Relaxed structures from a DFT study of the coincidence interface of NiAl(110) with Al-terminated α-Al2O3(0001)

They can include metastable forms and reference structures, such as a clean host or a free molecule. Learned potentials proposed many of the starting structures, and made any amorphous part.

A slab (Al98Ni58O60), relaxed in r2SCAN with the first 216 atoms held:
216
Lattice="0 8.0993 0 -11.4542 -4.0497 0 0 0 32.1552" pbc="T T F"
Al -8.313 2.915 4.907
Ni -9.744 0.89 5.095
Al -11.178 -1.133 4.905
Al -8.316 -1.135 4.904
Al -5.45 -1.135 4.904
Al -11.177 2.914 4.904
Al -5.452 2.915 4.907
Al -2.588 2.914 4.904
Al -2.587 6.966 4.905
Ni -9.748 -3.159 5.092
Ni -6.883 0.89 5.095
Ni -4.022 0.89 5.094
Ni -1.152 0.891 5.093
Ni -6.883 4.941 5.092
Ni -4.017 4.94 5.093
Ni -1.158 4.94 5.093
Al -11.178 -3.162 7.005
Ni -9.745 -1.137 7.033
Ni -6.883 -1.135 7.025
Ni -4.02 -1.137 7.032
Al -11.178 0.887 7.004
Al -8.314 0.889 7.008
Al -5.452 0.889 7.007
Al -2.588 0.887 7.003
Ni -9.745 2.913 7.034
Ni -6.883 2.913 7.04
Ni -4.021 2.914 7.034
Ni -1.157 2.912 7.033
Al -8.314 4.937 7.003
Al -5.452 4.937 7.003
Al -2.587 4.937 7.005
Ni -1.154 6.962 7.032
Ni -9.744 -3.17 9.023
Al -11.179 -1.144 9.04
Al -8.314 -1.143 9.041
Al -5.451 -1.143 9.04
Ni -9.745 0.88 9.028
Ni -6.883 0.879 9.032
Ni -4.021 0.879 9.026
Ni -1.157 0.878 9.022
Al -11.176 2.906 9.044
Al -8.31 2.907 9.05
Al -2.59 2.906 9.044
Ni -6.883 4.934 9.022
Ni -4.022 4.931 9.023
Ni -1.156 4.928 9.024
Al -2.587 6.955 9.039
Al -5.455 2.907 9.051
Al -11.18 -3.168 11.063
Ni -9.749 -1.148 11.061
Ni -6.882 -1.14 11.053
Ni -4.017 -1.148 11.058
Al -11.175 0.885 11.063
Al -8.319 0.881 11.074
Al -5.446 0.882 11.073
Al -2.593 0.885 11.062
Ni -9.738 2.908 11.063
Ni -6.882 2.895 11.1
Ni -4.027 2.908 11.066
Ni -1.154 2.908 11.059
Al -8.309 4.93 11.064
Al -5.455 4.929 11.064
Al -2.586 4.931 11.066
Ni -1.16 6.959 11.058
Ni -9.736 -3.154 13.083
Al -11.182 -1.137 13.087
Al -8.325 -1.138 13.079
Al -5.439 -1.139 13.079
Ni -9.76 0.891 13.113
Ni -6.881 0.888 13.102
Ni -4.009 0.888 13.115
Ni -1.178 0.898 13.089
Al -11.175 2.915 13.069
Al -8.311 2.908 13.118
Al -5.455 2.908 13.121
Al -2.593 2.915 13.073
Ni -6.88 4.942 13.101
Ni -4.03 4.944 13.089
Ni -1.136 4.946 13.098
Al -2.586 6.961 13.088
Ni -6.878 -1.153 15.036
Al -11.201 -3.212 15.074
Ni -9.783 -1.171 15.115
Ni -3.988 -1.171 15.118
Al -8.338 0.86 15.123
Al -5.428 0.861 15.131
Ni -9.762 2.913 15.088
Ni -4.008 2.913 15.099
Ni -1.154 2.895 15.064
Al -8.291 4.896 15.137
Al -5.476 4.897 15.15
Al -2.562 4.886 15.083
Ni -1.159 6.948 15.062
Al -11.167 0.911 15.204
Al -2.598 0.91 15.194
Ni -6.885 2.871 15.199
Al -8.283 -1.214 17.027
Al -5.48 -1.21 17.048
Ni -6.887 0.838 17.042
Ni -9.834 -3.229 17.053
Al -11.299 -1.229 17.134
Ni -1.087 0.769 17.124
Ni -1.208 4.791 17.143
Ni -3.92 4.889 17.061
Al -2.46 6.875 17.133
Ni -11.201 2.822 17.169
Al -8.475 2.805 17.169
Al -5.304 2.816 17.187
Ni -2.594 2.826 17.172
Ni -9.72 0.7 17.257
Ni -4.027 0.704 17.251
Ni -6.912 4.714 17.394
Al -11.354 1.382 19.01
Al -2.376 1.387 19.003
Al -9.05 -2.704 19.104
Al -4.679 5.426 19.131
Al -11.448 -4.013 19.315
Al -2.295 4.081 19.317
Al -8.985 0.162 19.487
Al -4.74 0.163 19.483
Al -6.866 3.913 19.599
O -10.575 -2.662 20.274
O -8.439 -1.41 20.29
O -10.712 0.144 20.303
O -1.595 0.135 20.263
O -1.581 2.64 20.269
O -10.76 2.659 20.313
O -3.861 4.2 20.315
O -1.424 5.435 20.269
O -3.913 6.713 20.263
O -6.196 0.056 20.405
O -3.711 1.399 20.359
O -8.333 1.461 20.419
O -6.076 2.628 20.409
O -8.467 4.181 20.384
O -6.021 5.385 20.409
Al -2.306 6.793 21.146
Al -11.45 -1.299 21.155
Al -6.876 -1.314 21.255
Al -9.191 2.734 21.261
Al -4.555 2.755 21.253
Al -6.868 1.376 21.523
Al -2.291 1.373 21.65
Al -0.022 5.43 21.648
Al -9.186 -2.677 21.708
Al -4.597 5.427 21.718
O -7.591 -2.569 22.549
O -10.043 -1.303 22.506
O -7.589 -0.076 22.538
O -3.012 -0.079 22.496
O -0.697 1.482 22.494
O -3.15 2.735 22.525
O -9.893 3.982 22.535
O -0.719 3.972 22.49
O -2.988 5.535 22.504
O -0.89 6.793 22.494
O -5.455 -1.333 22.574
O -9.909 1.495 22.561
O -5.29 1.488 22.552
O -7.753 2.738 22.555
O -5.274 3.985 22.576
Al -0.022 0.035 23.401
Al -9.165 0.054 23.403
Al -4.599 0.051 23.404
Al -6.883 4.075 23.427
Al -2.294 4.089 23.398
Al 0.001 2.723 23.82
Al -2.3 6.773 23.815
Al -6.88 -1.318 23.861
Al -9.158 2.719 23.857
Al -4.593 2.712 23.854
O -10.742 -2.758 24.721
O -3.868 -1.236 24.74
O -10.607 0.028 24.724
O -1.444 0.034 24.71
O -3.863 1.286 24.735
O -10.751 2.817 24.738
O -1.579 2.813 24.724
O -3.728 4.081 24.73
O -1.575 5.339 24.708
O -8.462 -1.238 24.752
O -6.023 0.033 24.754
O -8.452 1.288 24.75
O -6.163 2.816 24.772
O -8.318 4.081 24.754
O -6.168 5.34 24.754
Al -2.299 1.382 25.742
Al -0.01 5.431 25.739
Al -9.175 -2.666 25.761
Al -6.883 1.382 25.769
Al -4.592 5.432 25.753
Al -9.177 0.022 26.001
Al -4.593 0.023 26.001
Al -0.012 0.022 25.986
Al -6.886 4.074 26.021
Al -2.304 4.073 25.983
O -9.832 -1.359 26.926
O -5.238 -1.359 26.93
O -7.667 0.143 26.939
O -3.077 0.147 26.924
O -10.025 1.298 26.917
O -5.432 1.296 26.934
O -0.856 1.297 26.904
O -7.537 2.69 26.945
O -2.949 2.691 26.911
O -9.961 4.194 26.927
O -5.368 4.197 26.942
O -0.794 4.197 26.911
O -7.731 5.35 26.939
O -3.142 5.345 26.912
O -0.667 6.74 26.907
Al -0.031 2.729 27.137
Al -2.317 6.777 27.142
Al -6.892 -1.322 27.155
Al -9.193 2.727 27.153
Al -4.601 2.728 27.152

A slab (Al98Ni58O60), relaxed in r2SCAN with the first 216 atoms held:
216
Lattice="0 8.0993 0 -11.4542 -4.0497 0 0 0 32.1725" pbc="T T F"
Al -6.949 2.832 4.905
Ni -8.381 0.809 5.093
Al -9.812 -1.217 4.903
Al -6.948 -1.215 4.907
Al -4.085 -1.217 4.906
Al -9.814 2.834 4.905
Al -4.086 2.833 4.905
Al -1.224 2.832 4.902
Al -1.222 6.884 4.906
Ni -11.246 -3.24 5.095
Ni -11.245 0.809 5.091
Ni -5.513 0.809 5.096
Ni -2.655 0.808 5.097
Ni -8.381 4.858 5.094
Ni -5.52 4.859 5.091
Ni -2.653 4.858 5.091
Al -9.815 -3.243 7.005
Ni -11.246 -1.216 7.024
Ni -8.38 -1.218 7.033
Ni -5.516 -1.218 7.035
Al -9.813 0.807 7.001
Al -6.948 0.806 7.005
Al -4.085 0.806 7.01
Al -1.223 0.806 7.009
Ni -11.246 2.831 7.038
Ni -8.382 2.832 7.032
Ni -5.518 2.832 7.032
Ni -2.654 2.832 7.031
Al -6.949 4.856 7.004
Al -4.086 4.856 7.001
Al -1.223 4.857 7.001
Ni -2.654 6.881 7.038
Ni -11.244 -3.249 9.029
Al -9.814 -1.225 9.037
Al -6.949 -1.223 9.041
Al -4.084 -1.223 9.049
Ni -11.243 0.8 9.019
Ni -8.384 0.799 9.024
Ni -5.517 0.799 9.032
Ni -2.652 0.8 9.035
Al -9.815 2.827 9.046
Al -6.951 2.826 9.043
Al -4.087 2.825 9.04
Al -1.222 2.826 9.038
Ni -5.517 4.849 9.023
Ni -8.384 4.85 9.024
Ni -2.654 4.851 9.019
Al -1.219 6.877 9.051
Ni -11.241 -1.219 11.048
Al -9.819 -3.248 11.075
Ni -8.386 -1.227 11.059
Ni -5.523 -1.22 11.065
Al -9.808 0.803 11.068
Al -6.956 0.804 11.062
Al -4.082 0.801 11.08
Al -1.215 0.802 11.073
Ni -11.238 2.82 11.086
Ni -8.387 2.828 11.062
Ni -5.516 2.825 11.062
Ni -2.657 2.825 11.054
Al -6.954 4.851 11.061
Al -4.085 4.855 11.061
Al -1.22 4.853 11.058
Ni -2.647 6.879 11.072
Ni -11.25 -3.237 13.135
Al -9.81 -1.217 13.082
Al -6.968 -1.216 13.089
Al -4.085 -1.216 13.084
Ni -11.237 0.816 13.087
Ni -8.371 0.812 13.114
Ni -5.551 0.809 13.095
Ni -2.623 0.803 13.121
Al -9.804 2.835 13.109
Al -6.953 2.835 13.083
Al -4.089 2.829 13.084
Al -1.231 2.833 13.065
Ni -8.387 4.867 13.098
Ni -5.526 4.871 13.079
Ni -2.649 4.87 13.085
Al -1.2 6.883 13.103
Ni -11.254 -1.208 15.023
Ni -8.39 -1.241 15.132
Ni -5.567 -1.24 15.076
Al -9.799 0.791 15.123
Al -4.124 0.778 15.063
Ni -8.37 2.83 15.104
Ni -5.518 2.81 15.088
Ni -2.678 2.802 15.081
Al -6.927 4.802 15.125
Al -4.081 4.829 15.093
Al -1.234 4.802 15.118
Ni -2.601 6.883 15.086
Al -9.822 -3.271 15.153
Al -6.966 0.831 15.221
Ni -11.225 2.808 15.152
Al -1.164 0.844 15.253
Al -4.087 -1.29 16.97
Ni -2.772 0.705 17.039
Al -9.988 -1.275 17.05
Ni -11.302 0.764 17.052
Al -4.118 2.753 17.112
Ni -8.306 4.807 17.099
Al -6.955 -1.298 17.152
Ni -8.442 0.626 17.249
Ni -5.468 0.661 17.211
Al -9.672 2.72 17.196
Ni -1.24 2.732 17.158
Ni -6.932 2.791 17.179
Ni -5.481 4.785 17.181
Ni -2.628 4.778 17.164
Al -1.218 6.834 17.155
Ni -11.117 -3.461 17.412
Al -6.898 1.369 19.029
Al -3.988 5.167 19.049
Al -9.231 -2.761 19.138
Al -2.136 1.518 19.071
Al -1.052 4.191 19.196
Al -4.558 0.04 19.424
Al -6.762 4.103 19.375
Al -9.259 0.104 19.462
Al -11.427 3.887 19.613
O -3.828 6.657 20.195
O -8.5 -1.416 20.277
O -10.844 0.006 20.275
O -6.154 0.108 20.32
O -1.581 0.129 20.341
O -3.664 1.393 20.275
O -6.158 2.596 20.307
O -1.48 2.647 20.314
O -8.409 4.153 20.327
O -10.57 -2.761 20.44
O -8.285 1.35 20.365
O -10.641 2.587 20.426
O -3.912 4.134 20.432
O -6.044 5.427 20.359
O -1.423 5.469 20.368
Al -6.886 -1.338 21.182
Al -4.563 2.71 21.205
Al -2.3 6.739 21.211
Al -11.424 -1.376 21.301
Al -9.113 2.716 21.258
Al -11.451 1.373 21.568
Al -4.637 5.351 21.64
Al -9.155 -2.723 21.731
Al -6.86 1.338 21.679
Al -2.285 1.347 21.686
O -5.451 -1.346 22.512
O -7.582 -0.115 22.52
O -3.011 -0.105 22.501
O -9.862 1.432 22.546
O -5.266 1.44 22.518
O -3.151 2.691 22.538
O -0.685 3.949 22.539
O -3.026 5.519 22.535
O -0.871 6.762 22.543
O -7.575 -2.598 22.555
O -10.019 -1.355 22.564
O -0.7 1.445 22.566
O -7.727 2.693 22.55
O -9.842 3.94 22.59
O -5.304 3.92 22.562
Al -9.163 0.011 23.43
Al -4.582 -0.007 23.407
Al -6.872 4.05 23.438
Al -2.289 4.072 23.38
Al 0 8.089 23.438
Al -6.864 -1.366 23.841
Al -4.572 2.686 23.847
Al -2.283 6.731 23.838
Al -11.453 -1.353 23.883
Al -9.163 2.674 23.868
O -3.865 -1.269 24.741
O -6.015 -0.004 24.731
O -1.435 -0.008 24.748
O -3.857 1.249 24.733
O -3.721 4.046 24.734
O -6.152 5.303 24.745
O -1.568 5.303 24.737
O -10.733 -2.795 24.761
O -8.441 -1.272 24.76
O -10.591 -0.005 24.763
O -8.436 1.248 24.752
O -10.737 2.776 24.771
O -6.151 2.77 24.764
O -1.576 2.777 24.757
O -8.301 4.037 24.76
Al -9.162 -2.706 25.774
Al -6.87 1.343 25.769
Al -2.292 1.345 25.762
Al -4.579 5.393 25.752
Al -0.003 5.395 25.771
Al -9.165 -0.016 26.022
Al -4.582 -0.014 25.996
Al -6.874 4.032 26.02
Al -2.295 4.035 25.992
Al -0.004 8.086 26.024
O -9.816 -1.397 26.946
O -5.231 -1.396 26.921
O -7.649 0.106 26.944
O -3.074 0.108 26.933
O -10.008 1.26 26.942
O -5.423 1.256 26.927
O -0.848 1.262 26.94
O -7.523 2.65 26.945
O -2.945 2.655 26.927
O -5.36 4.159 26.94
O -0.786 4.158 26.936
O -7.716 5.308 26.941
O -3.136 5.309 26.919
O -0.655 6.702 26.943
O -9.944 4.157 26.952
Al -6.881 -1.362 27.157
Al -9.176 2.69 27.172
Al -4.596 2.689 27.155
Al -0.017 2.692 27.165
Al -2.31 6.739 27.155

A slab (Al97Ni57O60), relaxed in r2SCAN with the first 214 atoms held:
214
Lattice="0 8.0993 0 -11.4542 -4.0497 0 0 0 32.0748" pbc="T T F"
Al -7.887 -1.329 4.908
Ni -9.318 4.747 5.098
Al -10.75 -1.329 4.908
Al -5.022 -1.329 4.907
Al -10.749 2.722 4.908
Al -7.886 2.722 4.907
Al -5.022 2.722 4.909
Al -2.159 2.72 4.909
Al -2.159 6.772 4.91
Ni -9.319 0.697 5.092
Ni -6.452 0.698 5.093
Ni -3.591 0.696 5.097
Ni -0.724 0.696 5.099
Ni -6.456 4.746 5.098
Ni -3.589 4.746 5.098
Ni -0.73 4.747 5.094
Al -10.747 -3.355 7.012
Ni -9.318 -1.33 7.037
Ni -6.456 -1.331 7.031
Al -10.749 0.694 7.003
Al -7.887 0.693 7.001
Al -5.023 0.694 7.007
Al -2.157 0.694 7.008
Ni -9.317 2.719 7.031
Ni -6.458 2.718 7.037
Ni -3.59 2.718 7.037
Ni -0.725 2.72 7.037
Al -7.889 4.744 7.011
Al -5.025 4.742 7.007
Al -2.158 4.744 7.008
Ni -3.592 6.768 7.037
Ni -0.724 6.77 7.036
Al -10.744 -1.335 9.049
Al -7.891 -1.335 9.046
Al -5.027 -1.334 9.042
Ni -9.316 0.688 9.021
Ni -6.46 0.689 9.021
Ni -3.591 0.69 9.026
Ni -0.721 0.69 9.034
Al -10.744 2.717 9.046
Al -7.889 2.717 9.046
Al -5.026 2.716 9.043
Al -2.157 2.717 9.046
Ni -9.316 4.739 9.04
Ni -6.461 4.738 9.033
Ni -3.594 4.74 9.024
Ni -0.721 4.74 9.023
Al -2.157 6.766 9.043
Al -10.738 -3.354 11.089
Ni -9.312 -1.326 11.09
Ni -6.466 -1.323 11.053
Al -10.741 0.698 11.062
Al -7.886 0.698 11.064
Al -5.029 0.698 11.066
Al -2.155 0.698 11.065
Ni -9.313 2.72 11.067
Ni -6.46 2.726 11.066
Ni -3.601 2.725 11.058
Ni -0.714 2.72 11.059
Al -7.89 4.748 11.089
Al -5.036 4.749 11.068
Al -2.161 4.745 11.06
Ni -3.595 6.773 11.054
Ni -0.72 6.771 11.063
Al -10.737 -1.33 13.102
Al -7.889 -1.329 13.115
Al -5.041 -1.328 13.064
Ni -9.303 0.704 13.104
Ni -6.468 0.707 13.1
Ni -3.588 0.702 13.095
Ni -0.726 0.7 13.116
Al -10.743 2.729 13.094
Al -7.877 2.725 13.1
Al -5.031 2.723 13.085
Al -2.16 2.723 13.058
Ni -6.466 4.748 13.138
Ni -3.615 4.752 13.087
Ni -0.714 4.758 13.074
Al -2.161 6.774 13.068
Ni -9.3 4.758 13.162
Ni -3.583 6.757 15.03
Ni -6.472 -1.382 15.085
Al -5.015 0.635 15.09
Al -10.756 0.679 15.109
Ni -9.283 2.662 15.09
Ni -6.422 2.7 15.127
Ni -3.613 2.709 15.056
Ni -0.726 2.704 15.051
Al -2.167 4.697 15.057
Ni -0.776 6.771 15.093
Al -10.732 -3.37 15.166
Ni -9.321 -1.34 15.18
Al -7.874 0.659 15.171
Al -2.164 0.733 15.163
Al -5.02 4.769 15.167
Al -7.908 4.707 15.251
Ni -6.288 0.673 17.041
Al -10.734 2.734 16.991
Ni -5.001 -1.36 17.116
Ni -3.629 0.634 17.124
Al -7.834 2.617 17.14
Ni -2.168 2.693 17.107
Ni -3.506 4.673 17.078
Ni -0.829 4.75 17.055
Al -2.307 6.735 17.12
Al -10.962 -1.371 17.152
Al -7.708 -1.342 17.198
Ni -9.41 0.551 17.227
Ni -0.748 0.574 17.178
Al -4.88 2.677 17.184
Ni -6.363 4.609 17.211
Al -2.252 1.318 18.997
Al -4.671 5.412 19.014
Al -11.325 1.279 19.072
Al -4.716 0.072 19.349
Al -2.275 4.042 19.294
Al -11.314 -3.951 19.459
Al -6.95 4.001 19.537
Al -8.965 -0.001 19.551
O -1.552 0.098 20.231
O -3.692 1.361 20.209
O -10.738 2.605 20.219
O -1.571 2.617 20.213
O -3.848 4.166 20.205
O -1.401 5.401 20.188
O -3.862 6.675 20.161
O -10.622 -2.618 20.287
O -8.354 -1.442 20.267
O -6.143 0.045 20.314
O -10.696 0.098 20.278
O -8.335 1.391 20.35
O -6.092 2.654 20.268
O -8.499 4.082 20.278
O -5.99 5.386 20.298
Al -4.57 2.72 21.133
Al -2.292 6.758 21.098
Al -11.437 -1.335 21.164
Al -6.851 -1.323 21.186
Al -9.135 2.713 21.19
Al -9.141 -2.695 21.4
Al -6.85 1.36 21.417
Al -2.291 1.347 21.616
Al -4.586 5.395 21.629
Al -11.445 1.352 21.655
O -10.022 -1.336 22.448
O -3.004 -0.111 22.416
O -5.264 1.466 22.434
O -3.148 2.72 22.424
O -9.869 3.958 22.435
O -0.714 3.951 22.433
O -2.968 5.505 22.412
O -0.871 6.774 22.423
O -7.573 -2.597 22.45
O -5.424 -1.36 22.482
O -7.544 -0.085 22.479
O -9.88 1.463 22.499
O -0.714 1.465 22.468
O -7.722 2.692 22.484
O -5.264 3.957 22.472
Al -11.426 -4.027 23.327
Al -9.132 0.006 23.326
Al -4.596 0.027 23.321
Al -6.884 4.063 23.323
Al -2.289 4.059 23.336
Al -11.418 -1.356 23.772
Al -6.871 -1.356 23.769
Al -9.135 2.698 23.775
Al -4.588 2.691 23.758
Al -2.279 6.754 23.756
O -1.424 0.009 24.639
O -3.846 1.263 24.637
O -3.712 4.056 24.64
O -1.558 5.315 24.633
O -10.722 -2.787 24.662
O -8.439 -1.263 24.684
O -3.851 -1.263 24.656
O -10.59 0.005 24.663
O -6.002 0.004 24.664
O -8.437 1.263 24.68
O -10.732 2.792 24.664
O -6.144 2.788 24.681
O -1.563 2.792 24.653
O -8.3 4.056 24.674
O -6.146 5.312 24.663
Al -9.153 -2.693 25.687
Al -11.444 1.358 25.672
Al -6.866 1.355 25.681
Al -2.283 1.358 25.663
Al -4.577 5.406 25.669
Al -9.157 -0.001 25.929
Al -4.577 -0.004 25.913
Al -11.448 4.047 25.918
Al -6.867 4.047 25.926
Al -2.286 4.047 25.912
O -5.22 -1.385 26.843
O -3.063 0.122 26.837
O -5.414 1.268 26.843
O -0.84 1.275 26.833
O -2.939 2.665 26.83
O -0.778 4.17 26.842
O -3.127 5.322 26.829
O -0.652 6.715 26.836
O -9.81 -1.384 26.856
O -7.645 0.119 26.864
O -10.006 1.274 26.852
O -7.511 2.665 26.861
O -9.941 4.166 26.857
O -5.35 4.172 26.852
O -7.708 5.32 26.857
Al -6.875 -1.348 27.07
Al -9.166 2.701 27.075
Al -4.591 2.702 27.069
Al -0.009 2.704 27.069
Al -2.303 6.753 27.065

A slab (Al98Ni58O60), relaxed in r2SCAN with the first 216 atoms held:
216
Lattice="0 8.0993 0 -11.4542 -4.0497 0 0 0 32.1669" pbc="T T F"
Al -7.773 -1.224 4.903
Ni -9.205 -3.248 5.091
Al -10.635 -1.223 4.902
Al -4.908 -1.224 4.904
Al -10.633 2.825 4.902
Al -7.771 2.826 4.907
Al -4.909 2.826 4.907
Al -2.045 2.826 4.902
Al -2.043 6.876 4.903
Ni -9.201 0.801 5.094
Ni -6.34 0.802 5.095
Ni -3.477 0.801 5.093
Ni -0.61 0.802 5.09
Ni -6.34 4.852 5.092
Ni -3.475 4.851 5.092
Ni -0.614 4.851 5.091
Al -10.635 -3.25 7.002
Ni -9.203 -1.225 7.031
Ni -6.341 -1.223 7.025
Ni -3.476 -1.225 7.03
Al -10.635 0.799 7.002
Al -7.772 0.801 7.007
Al -4.908 0.801 7.005
Al -2.044 0.799 7
Ni -9.203 2.825 7.034
Ni -6.341 2.825 7.04
Ni -3.477 2.825 7.033
Ni -0.613 2.824 7.029
Al -7.772 4.849 7.003
Al -4.908 4.849 7.003
Al -2.044 4.849 7.002
Ni -0.61 6.874 7.03
Ni -9.203 -3.253 9.022
Al -10.638 -1.229 9.037
Al -7.773 -1.229 9.038
Al -4.907 -1.23 9.037
Ni -9.205 0.795 9.028
Ni -6.341 0.793 9.03
Ni -3.475 0.794 9.024
Ni -0.613 0.793 9.021
Al -10.634 2.821 9.044
Al -4.911 2.821 9.048
Al -2.045 2.821 9.041
Ni -6.341 4.847 9.024
Ni -3.475 4.845 9.023
Ni -0.612 4.843 9.023
Al -2.042 6.87 9.037
Al -7.77 2.821 9.051
Ni -6.341 -1.225 11.049
Al -10.641 -3.253 11.067
Ni -9.214 -1.231 11.054
Al -10.64 0.8 11.069
Al -7.782 0.798 11.07
Al -4.899 0.797 11.064
Al -2.043 0.8 11.063
Ni -9.204 2.822 11.068
Ni -6.341 2.812 11.095
Ni -3.477 2.822 11.062
Ni -0.612 2.823 11.057
Al -7.773 4.844 11.064
Al -4.907 4.845 11.061
Al -2.039 4.846 11.069
Ni -3.466 6.868 11.053
Ni -0.615 6.874 11.059
Ni -9.21 -3.242 13.091
Al -10.648 -1.222 13.089
Al -7.79 -1.223 13.066
Al -4.887 -1.222 13.064
Ni -9.228 0.803 13.114
Ni -6.335 0.805 13.078
Ni -3.457 0.804 13.106
Ni -0.632 0.809 13.107
Al -10.637 2.829 13.086
Al -7.771 2.825 13.113
Al -4.909 2.827 13.109
Al -2.047 2.831 13.079
Ni -6.334 4.865 13.086
Ni -3.476 4.857 13.093
Ni -0.601 4.86 13.119
Al -2.041 6.876 13.088
Ni -6.328 -1.228 15.004
Al -10.672 -3.295 15.116
Ni -9.243 -1.236 15.098
Al -7.778 0.786 15.095
Al -4.899 0.787 15.111
Ni -9.204 2.838 15.109
Ni -3.48 2.826 15.093
Ni -0.613 2.817 15.081
Al -7.738 4.814 15.114
Al -4.922 4.82 15.136
Al -2.034 4.804 15.122
Ni -3.442 6.861 15.113
Ni -0.643 6.869 15.076
Al -10.63 0.845 15.221
Al -2.064 0.839 15.204
Ni -6.329 2.792 15.184
Ni -9.259 -3.258 17.042
Al -7.724 -1.347 16.98
Al -4.945 -1.274 17.001
Al -10.755 -1.266 17.133
Ni -6.377 0.723 17.099
Ni -3.412 4.855 17.122
Ni -9.09 0.648 17.205
Ni -3.547 0.664 17.23
Ni -0.604 0.736 17.182
Ni -10.66 2.78 17.16
Al -7.889 2.771 17.163
Al -4.776 2.751 17.186
Ni -2.075 2.809 17.167
Ni -0.672 4.771 17.173
Al -1.939 6.832 17.164
Ni -6.285 4.651 17.368
Al -10.561 1.239 18.981
Al -2.075 1.411 19.026
Al -4.427 5.382 19.136
Al -8.914 -2.55 19.15
Al -7.697 0.271 19.241
Al -4.471 0.169 19.438
Al -11.223 4.033 19.357
Al -1.956 4.17 19.368
Al -6.642 3.953 19.605
O -8.129 -1.329 20.212
O -10.357 -2.641 20.302
O -6.053 0.083 20.281
O -1.361 0.155 20.292
O -10.493 2.647 20.276
O -1.372 2.652 20.297
O -3.622 4.21 20.328
O -3.725 6.747 20.267
O -10.594 0.153 20.37
O -3.496 1.409 20.35
O -8.086 1.507 20.404
O -5.859 2.657 20.433
O -8.25 4.239 20.369
O -5.789 5.402 20.425
O -1.28 5.494 20.361
Al -11.229 -1.267 21.179
Al -4.321 2.776 21.249
Al -2.109 6.826 21.177
Al -6.65 -1.315 21.28
Al -8.969 2.751 21.257
Al -11.301 1.375 21.599
Al -6.657 1.446 21.59
Al -8.975 -2.667 21.731
Al -2.068 1.4 21.667
Al -4.376 5.439 21.726
O -9.817 -1.29 22.519
O -7.362 -0.042 22.528
O -2.798 -0.05 22.509
O -9.698 1.525 22.549
O -5.074 1.496 22.548
O -0.48 1.502 22.516
O -2.941 2.754 22.542
O -9.68 3.997 22.538
O -0.513 3.985 22.542
O -0.672 6.814 22.513
O -7.376 -2.54 22.555
O -5.243 -1.292 22.556
O -7.54 2.776 22.566
O -5.06 4.004 22.589
O -2.799 5.566 22.554
Al -8.962 0.085 23.382
Al -4.376 0.072 23.424
Al -11.267 4.1 23.412
Al -6.667 4.106 23.445
Al -2.082 4.115 23.422
Al -11.247 -1.301 23.836
Al -2.08 6.792 23.834
Al -6.668 -1.285 23.876
Al -8.956 2.74 23.86
Al -4.376 2.738 23.865
O -10.53 -2.736 24.732
O -10.392 0.054 24.732
O -1.233 0.056 24.731
O -8.236 1.312 24.744
O -3.652 1.31 24.747
O -1.367 5.363 24.739
O -8.248 -1.212 24.75
O -3.659 -1.209 24.752
O -5.808 0.061 24.757
O -10.539 2.841 24.753
O -5.95 2.84 24.775
O -1.369 2.833 24.754
O -8.105 4.106 24.755
O -3.518 4.1 24.754
O -5.952 5.369 24.756
Al -8.964 -2.641 25.764
Al -11.252 1.404 25.752
Al -6.672 1.408 25.774
Al -2.086 1.405 25.763
Al -4.378 5.457 25.767
Al -8.965 0.046 25.993
Al -4.38 0.048 26.015
Al -11.253 4.097 25.999
Al -6.676 4.099 26.028
Al -2.091 4.095 26.008
O -9.615 -1.333 26.927
O -5.032 -1.335 26.939
O -7.455 0.168 26.936
O -2.866 0.168 26.939
O -9.808 1.32 26.921
O -5.222 1.323 26.94
O -0.641 1.32 26.924
O -7.328 2.714 26.947
O -2.739 2.713 26.937
O -9.745 4.22 26.936
O -5.16 4.222 26.95
O -0.579 4.22 26.934
O -7.519 5.376 26.941
O -2.933 5.371 26.932
O -0.449 6.764 26.925
Al -11.268 -1.297 27.151
Al -6.685 -1.295 27.17
Al -8.983 2.75 27.162
Al -4.392 2.754 27.168
Al -2.099 6.8 27.159
